Relaxed point defects in Sc2TiO5 (Cmc21)

Each is one defect in a periodic cell, named by the atoms that it adds and removes. Nearby atoms may have rearranged, and its site needn't be the most stable one. Unless it was free, the lattice is the bulk crystal's, which may come from another functional.

Ti in place of one Sc atom (O100Sc39Ti21, charge +1), relaxed in r2SCAN:
160
Lattice="-5.7663 5.0699 10.2431 -7.6883 0 -10.2431 -3.8442 -10.1398 10.2431" pbc="T T T"
O -7.689 0.458 -8.479
O -7.685 0.553 -5.606
O -9.606 -2.018 -5.171
Sc -7.689 -1.377 -5.114
Ti -9.617 -3.71 -3.863
Ti -7.681 1.364 -3.87
O -7.694 -3.187 -3.762
O -9.604 1.88 -3.76
O -7.682 -0.369 -3.259
O -3.836 -0.376 -3.258
O -9.635 -5.451 -3.249
O -9.615 -2.752 -2.002
O -5.767 -2.749 -2.005
O -11.539 2.335 -2.005
O -7.679 2.323 -2.005
Sc -9.636 -7.047 -1.925
Sc -11.538 -1.958 -1.924
Sc -7.69 -1.965 -1.92
Sc -3.844 -1.965 -1.928
O -9.614 -5.649 -0.455
O -11.552 -0.528 -0.473
O -7.688 -0.546 -0.47
O -3.852 -0.546 -0.47
Ti -11.532 -8.769 0.002
O -9.711 -8.206 -0.032
Sc -9.618 -3.688 -0.012
Sc -5.769 -3.681 -0.008
O -7.695 -3.053 -0.042
O -3.837 -3.051 -0.042
O -11.538 -3.043 -0.046
Sc -11.533 1.411 -0.012
Sc -7.682 1.39 -0.008
Sc -3.824 1.383 -0.006
O -9.613 2.024 -0.04
O -5.748 2.012 -0.04
Ti -11.54 -1.344 1.248
O -11.532 -6.979 1.328
O -7.72 -6.958 1.337
Ti -9.621 -6.41 1.279
Ti -7.693 -1.357 1.251
Ti -3.853 -1.356 1.251
Ti -13.453 3.711 1.268
Ti -9.594 3.718 1.252
O -9.619 -1.875 1.351
O -5.767 -1.876 1.354
O -1.912 -1.848 1.352
O -11.541 3.226 1.351
O -7.679 3.201 1.35
O -9.635 -4.693 1.874
O -5.781 -4.696 1.864
O -11.554 0.398 1.857
O -7.688 0.378 1.862
O -3.839 0.377 1.861
O -9.615 -7.372 3.118
O -11.54 -2.296 3.116
O -7.693 -2.315 3.115
O -3.843 -2.32 3.108
O -13.455 2.819 3.08
O -9.61 2.751 3.104
O -5.752 2.75 3.104
Sc -11.528 -8.157 3.203
Sc -7.69 -8.171 3.198
Sc -13.459 -3.086 3.202
Sc -9.619 -3.087 3.205
Sc -5.772 -3.105 3.197
Sc -1.928 -3.091 3.198
Sc -11.527 1.98 3.196
Sc -7.682 1.966 3.191
Sc -3.832 1.965 3.194
O -11.545 0.557 4.648
O -7.682 -9.588 4.653
O -13.473 -4.514 4.654
O -9.623 -4.516 4.656
O -5.773 -4.522 4.657
O -1.923 -4.513 4.653
O -3.845 0.55 4.651
O -7.685 0.55 4.65
O -11.528 -7.087 5.08
O -7.684 -7.092 5.08
Sc -13.454 -6.452 5.121
Sc -9.604 -6.451 5.127
Sc -5.765 -6.456 5.115
O -13.464 -2.015 5.083
O -9.615 -2.016 5.083
O -5.765 -2.025 5.077
Sc -11.538 -1.381 5.121
Sc -7.687 -1.389 5.117
Sc -3.844 -1.389 5.116
O -11.536 3.056 5.069
O -7.686 3.05 5.066
Sc -9.609 3.682 5.113
Ti -7.682 -8.784 6.375
Ti -13.466 -3.708 6.374
Ti -9.616 -3.709 6.379
Ti -5.766 -3.715 6.379
Ti -11.539 1.362 6.374
Ti -7.69 1.361 6.368
Ti -3.84 1.36 6.371
O -9.599 -8.262 6.488
O -5.749 -8.26 6.484
O -15.398 -3.186 6.484
O -11.548 -3.191 6.488
O -7.69 -3.195 6.483
O -3.845 -3.188 6.481
O -9.611 1.881 6.478
O -5.763 1.891 6.483
O -5.743 -5.456 6.996
O -13.458 -5.441 6.987
O -9.605 -5.445 6.992
O -11.539 -0.371 6.988
O -7.684 -0.37 6.984
O -3.841 -0.371 6.984
O -5.77 -2.754 8.24
O -9.62 -2.743 8.239
O -7.677 2.335 8.237
O -3.844 -7.897 8.327
O -7.658 -7.826 8.256
Sc -13.449 -7.033 8.317
Sc -9.594 -7.039 8.325
Sc -5.741 -7.049 8.318
O -13.487 -2.753 8.257
Sc -11.549 -1.968 8.321
Sc -7.693 -1.959 8.317
Sc -5.764 3.14 8.289
O -5.765 4.671 9.729
O -13.444 -5.614 9.774
O -9.597 -5.619 9.774
O -5.765 -5.648 9.786
O -11.547 -0.55 9.773
O -7.675 -0.528 9.767
O -5.667 -8.207 10.21
Sc -13.476 -3.684 10.238
Sc -9.616 -3.677 10.232
Sc -5.77 -3.685 10.228
O -11.551 -3.06 10.201
O -7.69 -3.04 10.198
Sc -7.682 1.41 10.229
O -5.764 2.138 10.203
Ti -9.594 -6.425 11.491
Ti -5.753 -6.411 11.517
Ti -11.544 -1.357 11.489
Ti -7.688 -1.342 11.487
O -7.656 -6.959 11.578
O -9.617 -1.866 11.59
O -5.771 -1.878 11.593
O -13.455 -4.69 12.107
O -9.595 -4.692 12.106
O -5.749 -4.693 12.115
O -7.667 0.398 12.1
O -5.754 -7.374 13.358
Sc -9.612 -3.09 13.425
O -11.541 -2.312 13.35
O -7.692 -2.298 13.352
O -9.613 -4.521 14.882
O -7.683 -7.092 15.313
Sc -9.606 -6.466 15.34
O -9.613 -2.026 15.316
Sc -7.695 -1.38 15.357
Ti -9.611 -3.721 16.583
O -9.607 -5.449 17.204

Sc in place of one Ti atom (O100Sc41Ti19, charge -1), relaxed in r2SCAN:
160
Lattice="-5.7663 5.0699 10.2431 -7.6883 0 -10.2431 -3.8442 -10.1398 10.2431" pbc="T T T"
O -7.688 0.371 -8.408
O -7.69 0.484 -5.69
O -9.616 -2.05 -5.167
Sc -7.693 -1.39 -5.124
Ti -9.609 -3.726 -3.874
O -7.691 -3.279 -3.767
Sc -7.689 1.363 -3.844
O -9.709 1.941 -3.747
O -9.628 -5.465 -3.262
O -7.688 -0.537 -3.271
O -3.849 -0.376 -3.256
O -9.617 -2.782 -2.004
O -5.764 -2.783 -2.005
O -11.563 2.316 -1.98
Sc -9.605 -7.04 -1.922
Sc -11.524 -1.966 -1.928
Sc -7.69 -1.991 -1.942
Sc -3.856 -1.966 -1.928
O -9.604 -5.62 -0.468
O -7.687 -0.553 -0.467
O -11.53 -0.549 -0.47
O -3.846 -0.545 -0.472
Sc -11.527 -8.761 -0.008
O -9.606 -8.122 -0.04
Sc -9.61 -3.685 -0.002
Sc -5.77 -3.684 -0.004
O -7.69 -3.062 -0.016
O -11.532 -3.048 -0.038
O -3.85 -3.046 -0.039
Sc -11.544 1.389 -0.005
Sc -7.69 1.398 -0.009
Sc -3.834 1.393 -0.001
O -9.621 2.019 -0.027
O -5.758 2.022 -0.023
Ti -7.685 -1.354 1.245
Ti -9.611 -6.435 1.259
Ti -11.526 -1.359 1.252
Ti -3.844 -1.355 1.251
Ti -13.462 3.707 1.252
Ti -9.621 3.714 1.254
O -11.527 -6.942 1.353
O -7.678 -6.943 1.353
O -9.61 -1.873 1.36
O -5.765 -1.872 1.358
O -1.932 -1.879 1.355
O -11.54 3.193 1.357
O -7.694 3.201 1.352
O -9.614 -4.698 1.87
O -5.756 -4.695 1.868
O -11.533 0.372 1.867
O -7.692 0.377 1.871
O -3.841 0.378 1.867
O -9.596 -7.397 3.104
O -11.528 -2.325 3.114
O -7.686 -2.318 3.119
O -3.848 -2.314 3.114
O -13.462 2.719 3.09
O -9.618 2.756 3.111
O -5.777 2.755 3.108
Sc -11.53 -8.201 3.215
Sc -7.676 -8.169 3.199
Sc -13.45 -3.103 3.198
Sc -9.603 -3.104 3.196
Sc -5.766 -3.098 3.196
Sc -1.928 -3.109 3.199
Sc -11.539 1.961 3.199
Sc -7.698 1.971 3.192
Sc -3.85 1.972 3.198
O -1.944 -4.541 4.644
O -11.522 0.528 4.644
O -7.695 0.549 4.648
O -7.676 -9.587 4.654
O -13.471 -4.52 4.652
O -9.592 -4.521 4.653
O -5.761 -4.516 4.651
O -3.866 0.552 4.651
O -11.53 -7.051 5.025
O -7.663 -7.076 5.052
Sc -13.46 -6.465 5.112
Sc -9.601 -6.465 5.112
Sc -5.753 -6.452 5.116
O -13.449 -2.021 5.075
O -9.602 -2.021 5.075
O -5.76 -2.017 5.077
Sc -11.525 -1.402 5.116
Sc -7.682 -1.388 5.113
Sc -3.837 -1.384 5.12
O -11.534 3.02 5.074
O -7.704 3.05 5.07
Sc -9.625 3.687 5.119
Ti -7.685 -8.768 6.378
Ti -13.455 -3.716 6.373
Ti -9.602 -3.716 6.373
Ti -5.758 -3.709 6.374
Ti -11.538 1.344 6.367
Ti -7.696 1.361 6.368
Ti -3.851 1.37 6.373
O -9.513 -8.197 6.5
O -5.753 -8.244 6.483
O -15.375 -3.201 6.48
O -11.526 -3.204 6.479
O -7.681 -3.19 6.481
O -3.849 -3.195 6.481
O -9.609 1.875 6.478
O -5.784 1.892 6.476
O -13.451 -5.439 6.99
O -9.598 -5.439 6.992
O -5.756 -5.441 6.989
O -11.509 -0.396 6.98
O -7.682 -0.377 6.983
O -3.838 -0.376 6.987
O -3.836 -7.825 8.241
O -13.45 -2.751 8.24
O -9.603 -2.75 8.241
O -5.76 -2.749 8.242
O -7.705 2.311 8.241
O -11.534 -7.756 8.32
O -7.659 -7.818 8.268
Sc -13.474 -7.032 8.329
Sc -9.594 -7.029 8.332
Sc -5.753 -7.03 8.328
Sc -11.527 -1.973 8.316
Sc -7.682 -1.966 8.315
Sc -5.783 3.099 8.319
O -13.485 -5.612 9.779
O -9.589 -5.61 9.781
O -5.758 -5.612 9.778
O -11.526 -0.551 9.771
O -7.687 -0.549 9.77
O -5.778 4.514 9.761
O -5.755 -8.115 10.212
Sc -13.451 -3.679 10.244
Sc -9.603 -3.678 10.241
Sc -5.762 -3.679 10.241
O -11.526 -3.053 10.2
O -7.683 -3.047 10.2
Sc -7.698 1.387 10.238
O -5.78 2.013 10.205
Ti -9.609 -6.426 11.499
Ti -5.755 -6.432 11.505
Ti -11.528 -1.358 11.494
Ti -7.684 -1.358 11.494
O -7.687 -6.939 11.602
O -9.603 -1.875 11.595
O -5.763 -1.872 11.601
O -13.447 -4.69 12.112
O -9.608 -4.688 12.113
O -5.759 -4.692 12.112
O -7.698 0.372 12.107
O -5.772 -7.394 13.348
Sc -9.604 -3.101 13.438
O -11.518 -2.313 13.351
O -7.682 -2.32 13.354
O -9.623 -4.518 14.893
O -7.711 -7.075 15.294
O -9.602 -2.023 15.314
Sc -9.626 -6.455 15.356
Sc -7.683 -1.4 15.36
Ti -9.615 -3.71 16.618
O -9.619 -5.444 17.227
